Relaxed surfaces of Zr3Si (P42/n)

Miller indices refer to the conventional cell with roughly a = 11.0 Å, c = 5.5 Å. A slab's termination, or an adsorbate's site, needn't be the most stable one. Unless it was free, the lattice is the bulk crystal's, which may come from another functional.

A (210) slab (24 Si and 72 Zr atoms), relaxed in r2SCAN:
96
Lattice="5.4435 0 0 0 24.6528 0 0 0 29.054" pbc="T T F"
Zr 1.34 17.222 7.634
Si 5.377 19.563 7.833
Zr 4.164 2.627 8.041
Zr 5.362 12.3 8.239
Si 2.827 22.861 8.217
Zr 1.362 4.092 8.41
Zr 4.003 5.694 8.384
Zr 3.884 9.389 8.4
Zr 2.678 20.079 8.37
Si 2.616 11.786 8.514
Zr 2.87 14.517 8.512
Zr 1.591 0.747 8.585
Zr 0.112 22.241 8.589
Si 0.162 14.985 8.798
Zr 1.053 7.208 9.152
Zr 4.108 17.334 9.229
Zr 4.159 0.008 9.986
Si 0.201 2.307 10.325
Zr 1.213 9.938 10.256
Zr 1.502 16.688 10.634
Zr 0.153 19.766 10.558
Si 2.513 5.482 10.682
Zr 4.059 11.434 10.83
Zr 1.38 13.178 10.78
Zr 2.574 21.921 10.832
Zr 2.868 2.739 10.871
Zr 3.893 7.97 10.912
Si 2.919 19.172 10.998
Zr 5.279 4.932 11.128
Zr 4.267 14.684 11.374
Si 5.251 22.403 11.365
Zr 1.33 0.022 11.675
Zr 1.315 7.363 12.471
Si 5.251 9.646 12.724
Zr 4.284 17.385 12.671
Zr 5.287 2.453 13.074
Si 2.922 12.909 13.065
Zr 3.907 24.082 13.172
Zr 2.871 4.648 13.349
Zr 2.585 10.13 13.32
Zr 1.401 18.889 13.283
Zr 4.039 20.596 13.264
Zr 1.537 15.376 13.372
Si 2.515 1.871 13.523
Zr 0.15 12.318 13.559
Zr 1.18 22.089 13.843
Si 0.2 5.116 13.915
Zr 4.13 7.403 14.196
Zr 4.13 14.785 14.858
Si 0.2 17.071 15.139
Zr 1.18 0.098 15.211
Zr 0.15 9.869 15.495
Si 2.515 20.317 15.53
Zr 1.537 6.812 15.682
Zr 2.585 12.057 15.734
Zr 2.871 17.54 15.705
Zr 4.039 1.591 15.79
Zr 1.401 3.299 15.771
Zr 3.907 22.758 15.882
Si 2.922 9.278 15.989
Zr 5.287 19.734 15.98
Si 5.251 12.542 16.33
Zr 4.284 4.802 16.383
Zr 1.315 14.824 16.583
Zr 1.33 22.165 17.379
Zr 4.267 7.504 17.68
Si 5.251 24.437 17.689
Zr 5.279 17.256 17.926
Si 2.919 3.016 18.056
Zr 3.893 14.217 18.142
Zr 2.574 0.266 18.222
Zr 4.059 10.754 18.224
Zr 2.868 19.449 18.183
Zr 1.38 9.009 18.274
Zr 1.502 5.499 18.42
Si 2.513 16.706 18.372
Zr 0.153 2.421 18.496
Si 0.201 19.881 18.729
Zr 1.213 12.249 18.798
Zr 4.159 22.18 19.068
Zr 4.108 4.854 19.824
Zr 1.053 14.979 19.902
Si 0.162 7.202 20.256
Zr 2.87 7.671 20.542
Si 2.616 10.402 20.54
Zr 1.591 21.44 20.469
Zr 0.112 24.599 20.465
Zr 1.362 18.096 20.644
Zr 2.678 2.109 20.684
Zr 3.884 12.798 20.654
Zr 4.003 16.493 20.67
Zr 5.362 9.887 20.815
Si 2.827 23.98 20.837
Zr 4.164 19.561 21.013
Si 5.377 2.624 21.221
Zr 1.34 4.966 21.42

A (121) slab (24 Si and 72 Zr atoms), relaxed in r2SCAN:
96
Lattice="12.2957 0 0 4.8198 14.7257 0 0 0 26.6353" pbc="T T F"
Si 11.468 8.765 7.607
Zr 6.939 9.648 8.003
Zr 13.116 6.7 8.087
Zr 9.026 7.678 8.465
Zr 1.375 3.552 8.733
Zr 3.768 8.761 8.693
Si 9.382 13.571 8.678
Zr 10.033 10.787 8.795
Si 7.854 5.244 9.061
Si 4.006 2.855 9.168
Zr 10.671 4.93 9.167
Zr 13.356 10.048 9.173
Zr 7.041 12.204 9.164
Zr 3.394 5.515 9.285
Zr 11.962 12.977 9.307
Zr 16.081 11.845 9.423
Zr 5.874 0.98 9.927
Zr 6.175 7.325 9.932
Zr 2.721 0.528 9.979
Zr 14.573 14.62 10.049
Zr 8.602 2.889 10.262
Si 14.168 7.645 10.345
Zr 11.29 7.953 10.298
Si 5.677 10.04 10.331
Si 5.096 14.025 10.445
Zr 12.022 2.151 10.734
Zr 5.889 4.202 10.745
Zr 8.35 9.588 10.908
Si 13.895 12.105 11.071
Zr 12.892 5.345 11.187
Zr 8.868 6.385 11.412
Zr 9.302 12.851 11.382
Zr 2.709 3.243 11.633
Zr 15.486 9.838 11.582
Zr 11.481 10.845 11.787
Si 10.434 4.122 11.88
Zr 3.733 6.531 12.135
Zr 6.175 12.009 12.176
Zr 12.356 14.124 12.213
Si 6.932 2.18 12.335
Si 6.41 6.094 12.686
Zr 15.765 13.319 12.684
Zr 4.552 0.867 12.78
Zr 13.103 8.17 12.831
Si 10.223 8.519 12.758
Zr 1.343 0.467 12.944
Zr 9.709 1.499 12.864
Zr 5.905 8.788 12.857
Zr 8.297 4.222 13.691
Zr 12.226 3.189 13.772
Zr 8.554 10.626 13.778
Zr 13.652 11.244 13.804
Zr 5.088 3.821 13.855
Si 4.236 10.895 13.878
Si 8.05 13.32 13.95
Zr 10.991 6.095 13.952
Si 2.707 2.508 14.3
Zr 2.103 5.29 14.422
Zr 8.285 7.405 14.459
Zr 10.726 12.883 14.5
Si 11.502 0.566 14.755
Zr 2.978 8.569 14.848
Zr 6.931 1.445 15.003
Zr 11.27 9.576 15.054
Zr 5.591 13.029 15.223
Zr 5.158 6.563 15.254
Zr 13.864 14.069 15.448
Si 12.86 7.309 15.564
Zr 6.11 9.826 15.727
Zr 3.751 0.486 15.89
Zr 9.913 2.537 15.901
Si 9.363 5.389 16.19
Si 8.782 9.374 16.304
Zr 15.465 11.461 16.337
Si 12.588 11.769 16.29
Zr 1.037 1.8 16.373
Zr 12.182 4.794 16.586
Zr 3.765 3.708 16.708
Zr 6.918 4.161 16.656
Zr 8.284 12.089 16.703
Zr 10.675 7.569 17.212
Zr 2.498 6.437 17.328
Zr 11.066 13.899 17.35
Si 5.633 1.834 17.468
Zr 7.419 7.21 17.471
Zr 13.4 9.366 17.462
Zr 16.085 14.484 17.468
Si 6.606 14.17 17.575
Zr 4.427 8.627 17.84
Zr 8.265 1.137 17.902
Zr 10.692 10.653 17.942
Si 5.077 5.843 17.957
Zr 5.434 11.736 18.17
Zr 13.639 12.714 18.548
Zr 7.521 9.766 18.633
Si 15.288 10.649 19.028

A (211) slab (24 Si and 72 Zr atoms), relaxed in r2SCAN with the first 35 atoms held:
96
Lattice="12.2957 0 0 -4.8198 14.7257 0 0 0 25.653" pbc="T T F"
Zr 8.197 2.331 10.844
Zr -1.202 4.294 10.834
Si 3.103 4.417 11.154
Zr 8.967 8.581 11.415
Si 4.394 9.634 11.44
Zr -2.532 11.628 11.414
Zr 5.979 4.328 11.485
Zr -1.228 14.498 11.616
Zr 6.54 11.387 11.83
Si 5.738 1.525 12.005
Zr 1.165 2.578 12.031
Zr 4.152 6.831 11.961
Zr -4.452 14.257 12.032
Si 7.029 6.743 12.291
Zr -0.962 6.865 12.612
Zr 1.935 8.829 12.601
Zr 2.729 14.291 12.683
Zr 10.338 1.675 12.837
Zr 0.472 11.934 12.941
Zr 8.874 4.78 13.177
Si 5.456 13.64 13.255
Zr 3.892 3.014 13.443
Si -0.729 4.132 13.541
Zr 1.729 5.464 13.456
Zr 5.993 8.931 13.644
Si 8.451 10.264 13.559
Zr 3.83 11.381 13.657
Si 2.266 0.755 13.845
Zr -1.153 9.615 13.923
Zr 7.25 2.461 14.159
Zr -2.616 12.721 14.263
Zr 4.993 0.104 14.417
Zr 5.787 5.566 14.499
Zr 8.684 7.53 14.488
Si 0.693 7.653 14.809
Si 5.779 1.244 7.758
Zr -0.208 8.292 7.796
Zr 8.511 0.795 7.911
Zr -1.315 5.443 7.968
Si 6.671 6.424 8.014
Zr 1.119 11.393 8.095
Zr 8.987 8.103 8.242
Zr 6.737 3.676 8.25
Zr -1.9 10.922 8.396
Si 3.396 12.887 8.433
Zr -1.208 13.993 8.471
Si 9.443 3.303 8.591
Zr 1.474 3.666 9.03
Zr 4.282 5.635 9.045
Zr 5.098 10.884 8.999
Zr 7.876 13.143 9.3
Zr 2.795 8.718 9.454
Si 7.862 10.377 9.545
Si 1.722 0.905 9.786
Zr 11.302 1.566 9.778
Zr 4.196 2.279 9.83
Zr 1.513 14.398 9.852
Zr 8.469 5.643 9.996
Si -1.46 7.096 9.963
Zr 6.207 8.151 10.052
Si -0.18 12.227 10.243
Zr 1.203 6.41 10.329
Zr 4.844 13.941 10.533
Zr -0.175 9.495 10.576
Zr 2.554 11.522 10.75
Zr 12.161 0.139 15.068
Zr 6.595 11.804 15.077
Si 2 12.868 15.113
Zr 3.539 7.584 15.167
Zr 1.174 2.962 15.256
Si 3.291 4.759 15.623
Zr 4.187 14.601 15.565
Zr -1.23 5.814 15.712
Zr 1.745 10.066 15.69
Zr 10.248 2.812 15.784
Si 4.658 9.984 15.877
Zr -0.468 12.019 16.126
Zr 5.163 2.884 16.391
Zr 8.009 4.916 16.437
Zr 8.875 10.03 16.355
Zr 2.883 0.594 16.521
Zr 6.472 7.979 16.643
Si 7.83 2.126 16.886
Zr -0.69 8.678 17.006
Zr 1.507 6.253 17.067
Zr 1.413 14.663 17.146
Si 9.185 7.363 17.183
Zr 3.695 12.108 17.176
Zr -3.534 12.873 17.23
Si 6.114 13.46 17.245
Si -0.094 3.997 17.481
Zr 0.073 1.313 17.719
Zr 4.534 5.91 17.658
Zr 2.576 3.361 18.02
Zr 3.46 8.887 17.975
Zr 6.292 10.755 18.018

A (130) slab (24 Si and 72 Zr atoms), relaxed in r2SCAN:
96
Lattice="5.4435 0 0 0 34.8643 0 0 0 25.868" pbc="T T F"
Zr 2.885 6.812 7.739
Zr 2.559 24.245 7.739
Si 0.216 6.725 8.263
Si 5.227 24.157 8.263
Zr 1.445 4.301 8.47
Zr 3.772 10.9 8.475
Zr 3.998 21.734 8.47
Zr 1.671 28.333 8.475
Zr 1.279 9.271 8.832
Zr 4.165 26.703 8.832
Si 2.525 15.121 9.142
Si 2.919 32.553 9.142
Zr 1.282 12.629 9.189
Zr 4.161 30.061 9.189
Zr 5.335 15.862 9.308
Zr 0.109 33.294 9.308
Zr 0.131 1.616 9.743
Si 2.872 2.318 9.729
Zr 5.313 19.048 9.743
Si 2.571 19.75 9.729
Zr 4.187 4.789 9.84
Zr 1.257 22.221 9.84
Zr 4.103 8.183 10.06
Zr 1.34 25.615 10.06
Zr 4.062 13.345 10.569
Zr 1.381 30.777 10.569
Zr 1.591 6.653 10.701
Si 5.271 10.731 10.664
Zr 3.853 24.085 10.701
Si 0.172 28.163 10.664
Zr 2.806 17.254 10.83
Zr 2.638 34.686 10.83
Zr 2.584 10.663 11.351
Zr 2.86 28.095 11.351
Zr 1.483 3.84 11.702
Si 0.146 17.163 11.694
Zr 3.961 21.272 11.702
Si 5.298 34.595 11.694
Zr 1.403 14.559 11.771
Zr 4.041 31.992 11.771
Zr 4.107 2.314 12.358
Zr 1.336 19.746 12.358
Zr 4.193 5.701 12.679
Si 2.923 8.178 12.688
Zr 1.251 23.133 12.679
Si 2.521 25.611 12.688
Zr 0.15 8.923 12.761
Zr 5.293 26.355 12.761
Zr 0.15 11.996 13.107
Zr 5.293 29.428 13.107
Si 2.923 12.74 13.18
Zr 4.193 15.218 13.189
Si 2.521 30.172 13.18
Zr 1.251 32.65 13.189
Zr 1.336 1.173 13.51
Zr 4.107 18.605 13.51
Zr 1.403 6.359 14.097
Zr 4.041 23.791 14.097
Si 0.146 3.756 14.174
Zr 1.483 17.078 14.166
Si 5.298 21.188 14.174
Zr 3.961 34.511 14.166
Zr 2.584 10.256 14.517
Zr 2.86 27.688 14.517
Zr 2.806 3.664 15.038
Zr 2.638 21.096 15.038
Si 5.271 10.188 15.204
Zr 1.591 14.266 15.167
Si 0.172 27.62 15.204
Zr 3.853 31.698 15.167
Zr 4.062 7.573 15.299
Zr 1.381 25.006 15.299
Zr 4.103 12.736 15.808
Zr 1.34 30.168 15.808
Zr 4.187 16.13 16.028
Zr 1.257 33.562 16.028
Si 2.571 1.168 16.139
Zr 5.313 1.87 16.125
Si 2.872 18.6 16.139
Zr 0.131 19.303 16.125
Zr 5.335 5.056 16.56
Zr 0.109 22.488 16.56
Si 2.525 5.797 16.726
Zr 1.282 8.29 16.679
Si 2.919 23.23 16.726
Zr 4.161 25.722 16.679
Zr 1.279 11.648 17.036
Zr 4.165 29.08 17.036
Zr 3.772 10.018 17.393
Zr 1.445 16.617 17.398
Zr 1.671 27.45 17.393
Zr 3.998 34.049 17.398
Si 0.216 14.193 17.605
Si 5.227 31.625 17.605
Zr 2.885 14.106 18.129
Zr 2.559 31.538 18.129
